Relaxed point defects in SnGe9 (P-1)

Each is one defect in a periodic cell, named by the atoms that it adds and removes. Nearby atoms may have rearranged, and its site needn't be the most stable one. Unless it was free, the lattice is the bulk crystal's, which may come from another functional.

One interstitial Sn atom (Ge54Sn7, charge -3, atomic moments summing to 0.5 μB), loosely relaxed in r2SCAN+rVV10:
61
Lattice="-8.2072 6.9332 0.0028 -3.5151 2.9687 -9.7136 -4.6909 -13.8661 -0.0014" pbc="T T T"
Ge -14.276 1.734 -9.535
Ge -14.033 -4.25 -9.359
Ge -8.169 2.672 -9.387
Sn -8.161 -1.547 -9.185
Sn -15.233 -1.939 -9.098
Sn -9.499 4.909 -9.093
Sn -8.592 -4.201 -8.749
Ge -9.474 -9.294 -8.319
Ge -10.712 -2.189 -8.277
Ge -11.984 4.504 -8.335
Ge -10.577 -7.143 -7.959
Ge -11.805 -0.08 -8.025
Ge -4.645 -0.175 -7.908
Ge -8.21 6.379 -7.311
Ge -14.04 -0.609 -7.158
Ge -6.969 -0.395 -7.192
Ge -14.027 -5.312 -7.141
Ge -8.214 1.683 -7.12
Ge -7.077 -5.445 -6.973
Ge -10.53 1.222 -6.382
Ge -3.442 1.286 -6.39
Ge -9.41 -5.84 -6.203
Ge -10.545 -3.593 -6.197
Ge -11.764 3.348 -6.179
Ge -4.694 3.386 -6.185
Ge -7.041 3.05 -5.473
Ge -12.856 -4.007 -5.41
Ge -5.875 -3.966 -5.429
Ge -7.05 -1.791 -5.183
Ge -8.211 5.167 -5.199
Ge -5.846 -8.813 -5.081
Ge -10.563 4.819 -4.597
Ge -8.21 -9.175 -4.459
Ge -9.387 -2.205 -4.52
Ge -10.493 -0.004 -4.251
Ge -3.5 0.039 -4.285
Ge -9.421 -7.075 -4.109
Ge -5.84 -0.299 -3.608
Ge -11.747 -7.424 -3.457
Ge -4.614 -7.324 -3.536
Ge -7.114 1.795 -3.37
Ge -12.918 -5.291 -3.309
Ge -5.889 -5.21 -3.3
Ge -8.213 -5.602 -2.555
Ge -10.531 3.517 -2.561
Ge -9.375 1.336 -2.494
Ge -2.344 1.332 -2.545
Ge -8.252 -10.417 -2.362
Ge -9.303 -3.443 -2.403
Ge -4.661 -3.616 -1.9
Ge -11.642 -3.884 -1.797
Ge -5.89 3.116 -1.714
Ge -4.441 -8.623 -1.463
Ge -5.773 -1.511 -1.505
Ge -6.97 5.268 -1.33
Sn -6.979 -8.894 -0.588
Sn -1.22 -2.074 -0.58
Sn -8.254 -1.741 -0.646
Ge -8.258 -6.58 -0.309
Ge -2.383 0.263 -0.328
Ge -2.154 -5.793 -0.184

One interstitial Ge atom (Ge55Sn6, charge +2), relaxed in r2SCAN+rVV10:
61
Lattice="-8.2072 6.9332 0.0028 -3.5151 2.9687 -9.7136 -4.6909 -13.8661 -0.0014" pbc="T T T"
Ge -14.039 -4.263 -9.356
Ge -8.065 2.691 -9.39
Ge -7.012 -4.284 -9.34
Sn -15.257 -1.976 -9.098
Sn -8.225 -1.989 -9.11
Sn -9.348 5.074 -9.122
Ge -10.581 2.417 -8.601
Ge -9.492 -9.305 -8.287
Ge -10.667 -2.42 -8.328
Ge -11.902 4.695 -8.287
Ge -10.563 -7.143 -7.983
Ge -11.745 -0.259 -7.957
Ge -4.761 -0.071 -7.974
Ge -7.04 -0.564 -7.267
Ge -14.064 -0.542 -7.261
Ge -8.162 6.424 -7.227
Ge -7.05 -5.351 -7.134
Ge -14.067 -5.321 -7.142
Ge -8.181 1.593 -7.086
Ge -9.363 -5.734 -6.391
Ge -3.474 1.229 -6.365
Ge -10.53 1.132 -6.252
Ge -10.595 -3.611 -6.202
Ge -4.719 3.338 -6.171
Ge -11.789 3.361 -6.122
Ge -5.925 -3.966 -5.452
Ge -12.918 -3.946 -5.464
Ge -7.041 3.004 -5.433
Ge -5.873 -8.735 -5.176
Ge -7.049 -1.794 -5.157
Ge -8.208 5.147 -5.154
Ge -8.227 -9.105 -4.56
Ge -9.399 -2.21 -4.569
Ge -10.549 4.768 -4.522
Ge -9.393 -6.969 -4.273
Ge -3.516 -0.022 -4.254
Ge -10.571 -0.104 -4.131
Ge -11.716 -7.3 -3.529
Ge -4.717 -7.329 -3.516
Ge -5.853 -0.368 -3.547
Ge -12.957 -5.18 -3.342
Ge -5.922 -5.189 -3.319
Ge -7.082 1.753 -3.323
Ge -8.225 -5.632 -2.58
Ge -9.388 1.376 -2.559
Ge -2.373 1.394 -2.606
Ge -8.246 -10.338 -2.454
Ge -9.514 -3.564 -2.544
Ge -2.406 -3.44 -2.441
Ge -5.865 3.198 -1.777
Ge -11.785 -3.784 -1.722
Ge -4.702 -3.789 -1.725
Ge -4.594 -8.531 -1.398
Ge -5.762 -1.608 -1.435
Ge -6.933 5.357 -1.405
Sn -8.311 -2.135 -0.733
Sn -7.037 -8.945 -0.598
Sn -1.174 -1.994 -0.642
Ge -8.276 -6.672 -0.357
Ge -2.312 0.338 -0.397
Ge -9.464 0.306 -0.344

One interstitial Ge atom (Ge55Sn6, charge -2), loosely relaxed in r2SCAN+rVV10:
61
Lattice="-8.2072 6.9332 0.0028 -3.5151 2.9687 -9.7136 -4.6909 -13.8661 -0.0014" pbc="T T T"
Ge -6.991 -3.986 -9.575
Sn -8.242 -1.696 -9.405
Ge -14.039 -4.295 -9.279
Ge -8.184 2.642 -9.314
Sn -15.283 -2.026 -9.108
Sn -9.431 4.901 -9.08
Ge -10.546 -2.365 -8.358
Ge -9.513 -9.368 -8.273
Ge -11.864 4.559 -8.276
Ge -10.692 -7.254 -8.006
Ge -11.716 -0.244 -7.935
Ge -4.747 -0.23 -7.863
Ge -8.281 6.353 -7.264
Ge -7.253 -4.202 -7.223
Ge -13.933 -0.923 -7.201
Ge -7.074 -0.557 -7.238
Ge -8.196 1.613 -7.092
Ge -14.03 -5.325 -7.035
Ge -9.632 -3.673 -6.463
Ge -10.514 1.198 -6.34
Ge -3.472 1.213 -6.333
Ge -7.247 -6.355 -6.182
Ge -9.656 -6.13 -6.154
Ge -4.697 3.348 -6.118
Ge -11.625 3.398 -6.143
Ge -12.507 -4.172 -5.439
Ge -5.733 -3.566 -5.439
Ge -7.039 3.034 -5.438
Ge -5.687 -9.109 -5.109
Ge -8.19 5.178 -5.117
Ge -6.987 -1.538 -4.982
Ge -8.147 -9.124 -4.492
Ge -9.284 -2.2 -4.489
Ge -10.493 4.785 -4.483
Ge -10.521 -0.064 -4.225
Ge -3.478 0.013 -4.187
Ge -9.596 -7.15 -3.964
Ge -6.247 -5.525 -4
Ge -4.673 -7.417 -3.615
Ge -5.806 -0.163 -3.403
Ge -11.866 -7.442 -3.26
Ge -12.925 -5.232 -3.252
Ge -7.071 1.901 -3.287
Ge -8.284 -5.616 -2.573
Ge -9.366 1.407 -2.588
Ge -2.33 1.357 -2.482
Ge -8.223 -10.382 -2.384
Ge -9.417 -3.448 -2.391
Ge -2.467 -3.447 -2.423
Ge -4.906 -3.78 -2.148
Ge -11.732 -3.75 -1.682
Ge -5.835 3.181 -1.645
Ge -4.58 -8.479 -1.404
Ge -5.734 -1.576 -1.407
Ge -7.01 5.22 -1.177
Sn -7.017 -8.919 -0.561
Sn -8.191 -1.997 -0.566
Sn -1.265 -2.115 -0.504
Ge -9.377 0.329 -0.388
Ge -8.263 -6.636 -0.316
Ge -2.408 0.225 -0.298

One interstitial Ge atom (Ge55Sn6, charge -4), loosely relaxed in r2SCAN+rVV10:
61
Lattice="-8.2072 6.9332 0.0028 -3.5151 2.9687 -9.7136 -4.6909 -13.8661 -0.0014" pbc="T T T"
Ge -7.454 1.753 -9.598
Ge -14.043 -4.292 -9.424
Ge -7.018 -4.245 -9.391
Sn -8.227 -1.915 -9.177
Sn -9.303 5.204 -9.151
Sn -15.378 -2.05 -9.127
Ge -9.681 2.737 -8.49
Ge -9.654 -9.398 -8.364
Ge -11.896 4.798 -8.354
Ge -10.649 -2.396 -8.321
Ge -4.821 -0.053 -8.065
Ge -10.527 -7.14 -7.912
Ge -11.752 -0.252 -7.931
Ge -14.097 -0.569 -7.342
Ge -14.08 -5.28 -7.158
Ge -7 -5.31 -7.17
Ge -7.084 -0.533 -7.238
Ge -8.162 6.497 -7.211
Ge -8.364 1.54 -6.876
Ge -9.313 -5.668 -6.397
Ge -3.502 1.206 -6.422
Ge -11.61 3.333 -6.335
Ge -10.551 -3.561 -6.168
Ge -4.736 3.331 -6.191
Ge -10.646 1.015 -6.124
Ge -5.766 -3.985 -5.493
Ge -12.907 -3.923 -5.493
Ge -7.049 2.971 -5.395
Ge -5.878 -8.733 -5.229
Ge -7.043 -1.884 -5.198
Ge -8.22 5.149 -5.173
Ge -8.237 -9.047 -4.609
Ge -10.556 4.694 -4.558
Ge -9.359 -2.286 -4.416
Ge -9.37 -6.886 -4.271
Ge -3.456 -0.032 -4.303
Ge -10.621 -0.215 -4.056
Ge -5.806 -0.401 -3.664
Ge -11.702 -7.265 -3.578
Ge -4.753 -7.461 -3.466
Ge -5.906 -5.309 -3.396
Ge -12.956 -5.145 -3.36
Ge -7.051 1.705 -3.294
Ge -8.218 -10.366 -2.577
Ge -9.391 1.312 -2.571
Ge -8.213 -5.568 -2.544
Ge -2.344 1.33 -2.536
Ge -10.506 3.472 -2.427
Ge -9.323 -3.392 -2.23
Ge -4.657 -3.891 -1.898
Ge -5.852 3.264 -1.837
Ge -11.698 -3.801 -1.731
Ge -5.604 -1.677 -1.598
Ge -7.016 5.356 -1.483
Ge -4.656 -8.621 -1.335
Sn -1.35 -1.702 -0.658
Sn -7.111 -9.039 -0.582
Sn -7.951 -1.798 -0.413
Ge -8.249 -6.691 -0.347
Ge -9.445 0.374 -0.315
Ge -3.322 1.095 -0.234

One interstitial Ge atom (Ge55Sn6, charge +1, atomic moments summing to 0.6 μB), loosely relaxed in r2SCAN+rVV10:
61
Lattice="-8.2072 6.9332 0.0028 -3.5151 2.9687 -9.7136 -4.6909 -13.8661 -0.0014" pbc="T T T"
Ge -14.032 -4.264 -9.355
Ge -8.05 2.685 -9.371
Ge -7.029 -4.261 -9.337
Sn -15.252 -1.976 -9.093
Sn -8.237 -1.968 -9.085
Sn -9.336 5.062 -9.133
Ge -10.569 2.476 -8.6
Ge -9.49 -9.309 -8.295
Ge -10.681 -2.407 -8.321
Ge -11.901 4.702 -8.343
Ge -10.567 -7.148 -7.983
Ge -11.759 -0.236 -7.988
Ge -4.759 -0.089 -7.953
Ge -14.065 -0.532 -7.258
Ge -7.024 -0.567 -7.23
Ge -8.169 6.415 -7.228
Ge -14.064 -5.322 -7.136
Ge -7.054 -5.344 -7.133
Ge -8.169 1.588 -7.087
Ge -9.365 -5.743 -6.389
Ge -3.474 1.233 -6.364
Ge -10.525 1.148 -6.306
Ge -10.593 -3.617 -6.202
Ge -4.713 3.345 -6.17
Ge -11.78 3.358 -6.147
Ge -12.918 -3.936 -5.459
Ge -5.91 -3.974 -5.446
Ge -7.032 2.999 -5.428
Ge -5.872 -8.72 -5.168
Ge -8.208 5.139 -5.15
Ge -7.046 -1.819 -5.138
Ge -8.221 -9.111 -4.552
Ge -9.398 -2.226 -4.563
Ge -10.556 4.762 -4.528
Ge -9.389 -6.977 -4.265
Ge -3.524 -0.025 -4.255
Ge -10.567 -0.104 -4.179
Ge -11.718 -7.298 -3.529
Ge -4.701 -7.333 -3.506
Ge -5.861 -0.37 -3.535
Ge -12.962 -5.174 -3.339
Ge -5.909 -5.197 -3.309
Ge -7.099 1.754 -3.319
Ge -8.22 -5.63 -2.583
Ge -9.417 1.363 -2.581
Ge -2.374 1.38 -2.603
Ge -8.25 -10.352 -2.452
Ge -9.507 -3.56 -2.541
Ge -2.413 -3.442 -2.443
Ge -5.87 3.197 -1.785
Ge -11.779 -3.785 -1.719
Ge -4.709 -3.779 -1.709
Ge -4.591 -8.534 -1.389
Ge -5.778 -1.596 -1.416
Ge -6.929 5.357 -1.407
Sn -8.333 -2.106 -0.732
Sn -7.037 -8.953 -0.602
Sn -1.166 -2.017 -0.631
Ge -8.268 -6.671 -0.359
Ge -9.483 0.309 -0.367
Ge -2.304 0.317 -0.399

One interstitial Ge atom (Ge55Sn6, charge -3, atomic moments summing to 0.5 μB), loosely relaxed in r2SCAN+rVV10:
61
Lattice="-8.2072 6.9332 0.0028 -3.5151 2.9687 -9.7136 -4.6909 -13.8661 -0.0014" pbc="T T T"
Ge -7.245 1.728 -9.508
Ge -14.025 -4.268 -9.393
Ge -7.009 -4.234 -9.368
Sn -9.209 5.153 -9.227
Sn -15.338 -2.025 -9.104
Sn -8.209 -1.922 -9.092
Ge -9.8 2.658 -8.787
Ge -9.609 -9.364 -8.356
Ge -10.656 -2.373 -8.317
Ge -11.806 4.684 -8.299
Ge -11.76 -0.22 -7.971
Ge -4.751 -0.151 -8.038
Ge -10.529 -7.126 -7.918
Ge -14.083 -0.542 -7.311
Ge -7.012 -5.305 -7.151
Ge -7.02 -0.565 -7.166
Ge -8.17 6.472 -7.234
Ge -14.085 -5.297 -7.146
Ge -8.306 1.551 -7.067
Ge -9.326 -5.656 -6.399
Ge -3.502 1.186 -6.403
Ge -10.575 -3.556 -6.183
Ge -10.598 1.099 -6.235
Ge -11.738 3.327 -6.208
Ge -4.747 3.314 -6.21
Ge -12.924 -3.913 -5.488
Ge -7.081 2.969 -5.474
Ge -5.845 -3.995 -5.421
Ge -5.877 -8.713 -5.213
Ge -8.234 5.143 -5.183
Ge -7.029 -1.864 -5.088
Ge -8.24 -9.056 -4.64
Ge -9.393 -2.232 -4.47
Ge -10.57 4.703 -4.522
Ge -9.377 -6.904 -4.291
Ge -3.48 -0.031 -4.266
Ge -10.617 -0.13 -4.129
Ge -11.711 -7.256 -3.595
Ge -4.735 -7.42 -3.467
Ge -5.81 -0.379 -3.526
Ge -12.973 -5.145 -3.364
Ge -5.898 -5.274 -3.313
Ge -7.104 1.728 -3.343
Ge -8.241 -10.342 -2.587
Ge -8.222 -5.598 -2.556
Ge -9.417 1.326 -2.554
Ge -2.365 1.357 -2.549
Ge -9.429 -3.472 -2.371
Ge -2.304 -3.447 -2.4
Ge -5.876 3.26 -1.876
Ge -4.657 -3.832 -1.783
Ge -11.754 -3.804 -1.716
Ge -6.944 5.392 -1.485
Ge -5.643 -1.615 -1.407
Ge -4.638 -8.589 -1.338
Sn -7.099 -9.021 -0.598
Sn -8.163 -1.961 -0.585
Sn -1.214 -1.775 -0.643
Ge -8.242 -6.677 -0.342
Ge -9.429 0.341 -0.306
Ge -3.234 1.089 -0.23
